Relaxed point defects in MgPdF6 (R-3)

Each is one defect in a periodic cell, named by the atoms that it adds and removes. Nearby atoms may have rearranged, and its site needn't be the most stable one. Unless it was free, the lattice is the bulk crystal's, which may come from another functional.

Na in place of one Mg atom (F48Mg7NaPd8, charge +2, atomic moments summing to 1 μB), relaxed in r2SCAN:
64
Lattice="-4.9528 -8.5786 0 -9.9057 0 0 -4.9528 -2.8595 -9.0309" pbc="T T T"
F -14.175 -9.976 -7.88
F -16.412 -8.482 -7.882
F -11.419 -8.484 -7.885
F -13.997 -7.283 -7.88
F -9.044 -7.229 -7.854
F -11.654 -5.715 -7.851
F -6.757 -5.64 -7.898
F -11.552 -3.026 -7.892
F -9.112 -9.864 -7.788
F -13.897 -4.347 -7.788
F -9.028 -4.21 -7.846
F -6.725 -2.942 -7.782
Pd -14.86 -8.576 -6.773
Pd -9.889 -8.533 -6.743
Pd -12.357 -4.323 -6.745
Pd -7.475 -4.291 -6.742
F -15.724 -9.872 -5.67
F -10.743 -9.858 -5.657
F -13.305 -8.674 -5.667
F -15.543 -7.173 -5.668
F -10.644 -7.152 -5.655
F -8.279 -5.647 -5.662
F -10.782 -4.351 -5.655
F -5.908 -4.371 -5.653
F -13.066 -2.919 -5.653
F -8.366 -8.608 -5.603
F -13.175 -5.609 -5.6
F -8.171 -2.934 -5.591
Mg -12.382 -10.006 -4.516
Mg -7.428 -10.006 -4.515
Mg -9.905 -5.717 -4.515
Mg -4.953 -5.717 -4.516
F -11.641 -8.5 -3.439
F -6.744 -8.514 -3.379
F -13.904 -7.062 -3.379
F -9.03 -7.084 -3.377
F -11.531 -5.788 -3.367
F -6.636 -5.826 -3.43
F -9.168 -4.284 -3.375
F -4.269 -4.261 -3.363
F -11.446 -2.828 -3.429
F -6.506 -2.759 -3.364
F -9.067 -1.576 -3.372
F -4.085 -1.563 -3.361
Pd -12.338 -7.143 -2.289
Pd -7.457 -7.11 -2.287
Pd -9.922 -2.899 -2.286
Pd -4.951 -2.857 -2.258
F -13.09 -8.492 -1.251
F -10.785 -7.224 -1.184
F -5.916 -7.086 -1.242
F -8.157 -5.718 -1.177
F -10.768 -4.205 -1.18
F -5.816 -4.148 -1.151
F -10.703 -1.569 -1.244
F -5.635 -1.456 -1.151
F -8.261 -8.405 -1.139
F -13.055 -5.793 -1.134
F -3.4 -2.951 -1.149
F -8.392 -2.948 -1.145
Mg -9.906 -8.576 0.001
Na -4.955 -8.577 -0.002
Mg -7.429 -4.286 0
Mg -2.476 -4.287 0

Na in place of one Mg atom (F114Mg18NaPd19, charge -1), relaxed in r2SCAN:
152
Lattice="7.4293 10.0084 4.5154 12.3821 -1.4298 -4.5154 -4.9528 11.4381 -4.5154" pbc="T T T"
F 8.387 8.52 -7.791
F 5.66 9.924 -7.79
F 8.24 11.581 -7.79
Pd 9.938 8.535 -6.734
Pd 4.899 8.573 -6.735
Pd 7.451 12.917 -6.735
F 8.986 4.188 -5.655
F 6.736 5.681 -5.654
F 1.61 11.57 -5.655
F 11.524 11.572 -5.654
F 4.028 12.773 -5.654
F 11.691 14.267 -5.655
F 4.073 7.216 -5.628
F 9.086 7.24 -5.598
F 6.468 8.484 -5.627
F 11.526 8.498 -5.627
F 9.231 9.938 -5.626
F 4.203 9.957 -5.598
F 6.589 11.603 -5.626
F 8.998 12.828 -5.597
F 6.689 14.311 -5.628
Na 12.381 -1.43 -4.514
Mg 9.916 2.841 -4.513
Mg 2.478 7.134 -4.513
Mg 7.428 7.156 -4.528
Mg 12.394 7.158 -4.512
Mg -0.021 11.439 -4.514
Mg 4.959 11.436 -4.527
Mg 9.9 11.434 -4.527
Mg 7.415 15.734 -4.513
Mg 12.393 15.745 -4.514
F 8.122 0.039 -3.372
F 5.877 1.535 -3.382
F 10.859 1.549 -3.36
F 8.294 2.729 -3.371
F 5.661 4.331 -3.373
F 10.6 4.328 -3.385
F 3.39 5.808 -3.356
F 8.346 5.817 -3.373
F 13.3 5.817 -3.376
F 0.864 7.02 -3.375
F 5.819 7.017 -3.369
F 10.778 7.026 -3.367
F 3.172 8.6 -3.367
F 8.122 8.607 -3.368
F 13.087 8.611 -3.356
F 0.925 10.103 -3.385
F 5.869 10.11 -3.367
F 10.825 10.11 -3.369
F -1.611 11.269 -3.359
F 3.34 11.311 -3.373
F 8.296 11.309 -3.367
F 13.23 11.316 -3.372
F 0.693 12.899 -3.371
F 5.643 12.899 -3.369
F 10.601 12.899 -3.373
F 15.544 12.901 -3.382
F -1.551 14.393 -3.371
F 3.396 14.379 -3.373
F 8.338 14.401 -3.367
F 13.301 14.398 -3.371
F 0.867 15.59 -3.382
F 5.811 15.607 -3.356
F 10.763 15.594 -3.384
F 15.716 15.593 -3.371
F 8.123 17.188 -3.376
F 13.041 17.209 -3.361
F 13.26 2.782 -3.343
F -1.744 8.572 -3.343
F 10.772 18.671 -3.343
Pd 7.427 1.431 -2.257
Pd 0 5.722 -2.259
Pd 4.956 5.719 -2.252
Pd 9.907 5.722 -2.263
Pd 14.856 5.717 -2.259
Pd 2.478 10.006 -2.263
Pd 7.429 10.009 -2.258
Pd 12.38 10.011 -2.252
Pd 0.002 14.299 -2.256
Pd 4.951 14.295 -2.252
Pd 9.902 14.298 -2.263
Pd 14.859 14.295 -2.256
Pd 7.432 18.586 -2.259
F 4.085 1.345 -1.171
F 1.817 2.808 -1.155
F 9.047 4.41 -1.16
F 16.47 8.748 -1.156
F 1.772 11.406 -1.159
F 16.603 11.445 -1.172
F 11.468 14.209 -1.159
F 1.598 17.235 -1.172
F 4 18.468 -1.155
F 6.735 2.828 -1.14
F -0.858 4.424 -1.144
F 4.095 4.423 -1.131
F 13.991 4.427 -1.134
F 1.558 5.619 -1.144
F 6.52 5.617 -1.148
F 11.462 5.638 -1.143
F 16.409 5.624 -1.144
F -0.686 7.116 -1.133
F 4.257 7.118 -1.142
F 9.215 7.118 -1.146
F 14.166 7.118 -1.144
F 1.628 8.701 -1.143
F 6.562 8.708 -1.148
F 11.518 8.706 -1.142
F 4.033 9.907 -1.146
F 8.989 9.907 -1.148
F 13.933 9.914 -1.131
F 6.736 11.41 -1.148
F 11.686 11.417 -1.148
F 4.08 12.991 -1.149
F 9.039 13 -1.146
F 13.994 12.997 -1.14
F 1.558 14.199 -1.14
F 6.512 14.2 -1.142
F 4.259 15.688 -1.131
F 9.197 15.686 -1.143
F 6.564 17.288 -1.144
F 8.982 18.482 -1.133
F 6.736 19.978 -1.144
Mg 2.465 4.272 -0.002
Mg 7.443 4.283 -0.003
Mg 4.958 8.583 0.012
Mg 9.899 8.581 0.012
Mg 14.879 8.578 -0.002
Mg 2.464 12.859 -0.003
Mg 7.43 12.861 0.012
Mg 12.38 12.883 -0.002
Mg 4.943 17.176 -0.002
F 3.168 5.75 1.139
F 8.169 5.705 1.112
F 5.86 7.189 1.082
F 10.83 7.244 1.139
F 3.335 8.445 1.139
F 8.269 8.413 1.111
F 13.248 8.447 1.14
F 5.628 10.079 1.112
F 10.655 10.06 1.083
F 3.333 11.519 1.112
F 8.39 11.534 1.111
F 5.772 12.777 1.083
F 10.785 12.801 1.113
F 8.123 14.336 1.139
F 5.872 15.829 1.139
Pd 7.407 7.1 2.219
Pd 9.959 11.444 2.22
Pd 4.921 11.482 2.22
F 6.619 8.435 3.275
F 9.196 10.093 3.275
F 6.471 11.497 3.276
